Relaxed structures: Fm-3m TiN(100) on Pm-3m RbGeI3(100)

8 cells of TiN(100) on 2 of RbGeI3(100), with [011] along [001]; the film is strained by −2.7% and −2.7% in the plane and +1.1% along its normal. The learned potential PET-MAD placed the film on the substrate, for up to three pairs of terminations. DFT then relaxed up to 6 Å on each side of the interface, with the rest of the substrate held and the rest of the film rigid, and the same atoms of each slab alone.

The interface (8 Ge, 24 I, 48 N, 8 Rb and 48 Ti atoms), relaxed in r2SCAN+rVV10:
136
Lattice="0 5.8259 0 -11.6519 0 0 0 0 50.4" pbc="T T F"
I -3.675 0.191 6.844
Ge -2.766 2.737 7.03
I -0.131 2.449 7.455
I -3.428 3.052 9.719
I -8.545 2.946 9.814
Rb -11.451 5.503 9.99
Rb -5.93 0.075 10.162
I -8.739 0 12.747
I -2.913 0 12.747
Ge -8.739 2.913 12.747
I -5.826 2.913 12.747
Ge -2.913 2.913 12.747
I 0 2.913 12.747
Rb -5.826 0 15.66
Rb 0 0 15.66
I -8.739 2.913 15.66
I -2.913 2.913 15.66
I -8.739 0 18.573
I -2.913 0 18.573
Ge -8.739 2.913 18.573
I -5.826 2.913 18.573
Ge -2.913 2.913 18.573
I 0 2.913 18.573
Rb -5.826 0 21.486
Rb 0 0 21.486
I -8.739 2.913 21.486
I -2.913 2.913 21.486
I -8.739 0 24.399
I -2.913 0 24.399
Ge -8.739 2.913 24.399
I -5.826 2.913 24.399
Ge -2.913 2.913 24.399
I 0 2.913 24.399
Rb -0.027 5.825 26.837
Rb -5.792 0.001 26.976
I -8.968 2.91 27.235
I -2.744 2.913 27.407
I -5.94 2.931 29.857
I -8.967 5.814 29.877
Ge -8.635 2.976 30.173
N -10.375 1.475 32.813
N -7.44 1.465 32.827
N -4.524 1.468 32.809
N -1.622 1.475 32.776
N -10.376 4.386 32.814
N -7.44 4.395 32.828
N -4.524 4.394 32.808
N -1.622 4.388 32.776
Ti -8.909 0.017 32.872
Ti -8.909 2.928 32.899
Ti -5.982 2.931 32.873
Ti -5.998 0.018 32.953
Ti -3.076 0.018 32.963
Ti -0.164 0.018 32.962
Ti -3.076 2.931 32.952
Ti -0.17 2.932 32.961
N -8.902 0.018 34.942
N -8.905 2.932 34.95
N -5.996 2.931 34.937
N -3.078 2.931 34.947
N -5.994 0.019 34.953
N -3.082 0.019 34.95
N -0.165 0.019 34.953
Ti -10.349 1.475 34.991
Ti -7.455 1.48 34.972
Ti -4.541 1.483 34.99
Ti -1.623 1.477 34.997
N -0.162 2.932 34.95
Ti -10.349 4.388 34.992
Ti -7.455 4.383 34.976
Ti -4.541 4.38 34.989
Ti -1.623 4.386 34.996
Ti -8.906 0.019 37.059
Ti -5.993 0.018 37.062
Ti -3.078 0.019 37.053
Ti -0.161 0.018 37.056
N -10.36 1.476 37.128
N -7.449 1.475 37.124
N -4.538 1.474 37.126
N -1.621 1.474 37.127
Ti -8.901 2.931 37.074
Ti -5.992 2.932 37.057
Ti -3.083 2.932 37.056
Ti -0.168 2.932 37.055
N -10.36 4.388 37.128
N -7.449 4.388 37.124
N -4.538 4.39 37.126
N -1.621 4.389 37.127
N -8.904 0.018 39.221
N -5.991 0.018 39.221
N -3.078 0.018 39.221
N -0.165 0.018 39.221
N -8.904 2.931 39.221
N -5.991 2.931 39.221
N -3.078 2.931 39.221
N -0.165 2.931 39.221
Ti -10.361 1.476 39.254
Ti -7.449 1.476 39.254
Ti -4.536 1.476 39.254
Ti -1.623 1.476 39.254
Ti -10.361 4.389 39.254
Ti -7.449 4.389 39.254
Ti -4.536 4.389 39.254
Ti -1.623 4.389 39.254
Ti -8.908 0.017 41.347
Ti -5.995 0.017 41.347
Ti -3.082 0.017 41.347
Ti -0.169 0.017 41.347
Ti -8.908 2.93 41.347
Ti -5.995 2.93 41.347
Ti -3.082 2.93 41.347
Ti -0.169 2.93 41.347
N -10.362 1.474 41.37
N -7.449 1.474 41.37
N -4.536 1.474 41.37
N -1.623 1.474 41.37
N -10.362 4.387 41.37
N -7.449 4.387 41.37
N -4.536 4.387 41.37
N -1.623 4.387 41.37
Ti -10.362 1.474 43.377
Ti -7.449 1.474 43.377
Ti -4.536 1.474 43.377
Ti -1.623 1.474 43.377
Ti -10.362 4.387 43.377
Ti -7.449 4.387 43.377
Ti -4.536 4.387 43.377
Ti -1.623 4.387 43.377
N -8.905 0.019 43.591
N -5.992 0.019 43.591
N -3.079 0.019 43.591
N -0.166 0.019 43.591
N -8.905 2.932 43.591
N -5.992 2.932 43.591
N -3.079 2.932 43.591
N -0.166 2.932 43.591

The slab of Pm-3m RbGeI3(100) alone (8 Ge, 24 I and 8 Rb atoms), relaxed in r2SCAN+rVV10:
40
Lattice="0 5.8259 0 -11.6519 0 0 0 0 38.4" pbc="T T F"
I -3.675 0.191 7.47
Ge -2.766 2.737 7.656
I -0.131 2.449 8.081
I -3.428 3.052 10.345
I -8.545 2.946 10.44
Rb -11.451 5.503 10.616
Rb -5.93 0.075 10.788
I -8.739 0 13.373
I -2.913 0 13.373
Ge -8.739 2.913 13.373
I -5.826 2.913 13.373
Ge -2.913 2.913 13.373
I 0 2.913 13.373
Rb -5.826 0 16.286
Rb 0 0 16.286
I -8.739 2.913 16.286
I -2.913 2.913 16.286
I -8.739 0 19.199
I -2.913 0 19.199
Ge -8.739 2.913 19.199
I -5.826 2.913 19.199
Ge -2.913 2.913 19.199
I 0 2.913 19.199
Rb -5.826 0 22.112
Rb 0 0 22.112
I -8.739 2.913 22.112
I -2.913 2.913 22.112
I -8.739 0 25.025
I -2.913 0 25.025
Ge -8.739 2.913 25.025
I -5.826 2.913 25.025
Ge -2.913 2.913 25.025
I 0 2.913 25.025
Rb -0.104 5.732 27.611
Rb -5.654 0.341 27.79
I -2.722 2.879 27.951
I -9.235 2.76 28.054
I -5.951 3.411 30.337
Ge -8.585 3.093 30.747
I -9.509 5.628 30.93

The strained slab of Fm-3m TiN(100) alone (48 N and 48 Ti atoms), relaxed in r2SCAN+rVV10:
96
Lattice="0 5.8259 0 -11.6519 0 0 0 0 24" pbc="T T F"
N -10.371 1.48 6.598
N -7.458 1.48 6.598
N -4.545 1.48 6.598
N -1.633 1.48 6.598
N -10.371 4.393 6.598
N -7.458 4.393 6.598
N -4.545 4.393 6.598
N -1.633 4.393 6.598
Ti -8.915 0.023 6.793
Ti -6.002 0.024 6.793
Ti -3.089 0.023 6.793
Ti -0.176 0.024 6.793
Ti -8.915 2.936 6.793
Ti -6.002 2.937 6.793
Ti -3.089 2.936 6.793
Ti -0.176 2.936 6.793
N -8.915 0.024 8.782
N -6.002 0.024 8.782
N -3.089 0.023 8.782
N -0.176 0.024 8.782
Ti -10.371 1.48 8.829
Ti -7.459 1.48 8.829
Ti -4.545 1.48 8.829
Ti -1.633 1.48 8.829
N -8.915 2.937 8.782
N -6.002 2.936 8.782
N -3.089 2.937 8.782
N -0.176 2.936 8.782
Ti -10.372 4.393 8.829
Ti -7.458 4.393 8.829
Ti -4.546 4.393 8.829
Ti -1.632 4.393 8.829
Ti -8.915 0.024 10.884
Ti -6.002 0.024 10.883
Ti -3.089 0.024 10.883
Ti -0.176 0.024 10.883
Ti -8.915 2.937 10.884
Ti -6.002 2.937 10.884
Ti -3.089 2.937 10.884
Ti -0.176 2.937 10.884
N -10.371 1.48 10.961
N -7.458 1.48 10.961
N -4.545 1.48 10.961
N -1.632 1.48 10.961
N -10.371 4.393 10.961
N -7.458 4.393 10.961
N -4.545 4.393 10.961
N -1.632 4.393 10.961
N -8.914 0.023 13.054
N -6.001 0.023 13.054
N -3.088 0.023 13.054
N -0.175 0.023 13.054
Ti -10.372 1.481 13.086
Ti -7.458 1.481 13.086
Ti -4.546 1.481 13.086
Ti -1.633 1.481 13.086
N -8.914 2.936 13.054
N -6.001 2.936 13.054
N -3.088 2.936 13.054
N -0.175 2.936 13.054
Ti -10.372 4.394 13.086
Ti -7.458 4.394 13.086
Ti -4.546 4.394 13.086
Ti -1.633 4.394 13.086
Ti -8.918 0.022 15.179
Ti -6.005 0.022 15.179
Ti -3.092 0.022 15.179
Ti -0.179 0.022 15.179
N -10.372 1.479 15.203
N -7.459 1.479 15.203
N -4.546 1.479 15.203
N -1.633 1.479 15.203
Ti -8.918 2.936 15.179
Ti -6.005 2.936 15.179
Ti -3.092 2.936 15.179
Ti -0.179 2.936 15.179
N -10.372 4.392 15.203
N -7.459 4.392 15.203
N -4.546 4.392 15.203
N -1.633 4.392 15.203
Ti -10.372 1.479 17.209
Ti -7.459 1.479 17.209
Ti -4.546 1.479 17.209
Ti -1.633 1.479 17.209
Ti -10.372 4.392 17.209
Ti -7.459 4.392 17.209
Ti -4.546 4.392 17.209
Ti -1.633 4.392 17.209
N -8.915 0.024 17.423
N -6.002 0.024 17.423
N -3.089 0.024 17.423
N -0.176 0.024 17.423
N -8.915 2.937 17.423
N -6.002 2.937 17.423
N -3.089 2.937 17.423
N -0.176 2.937 17.423
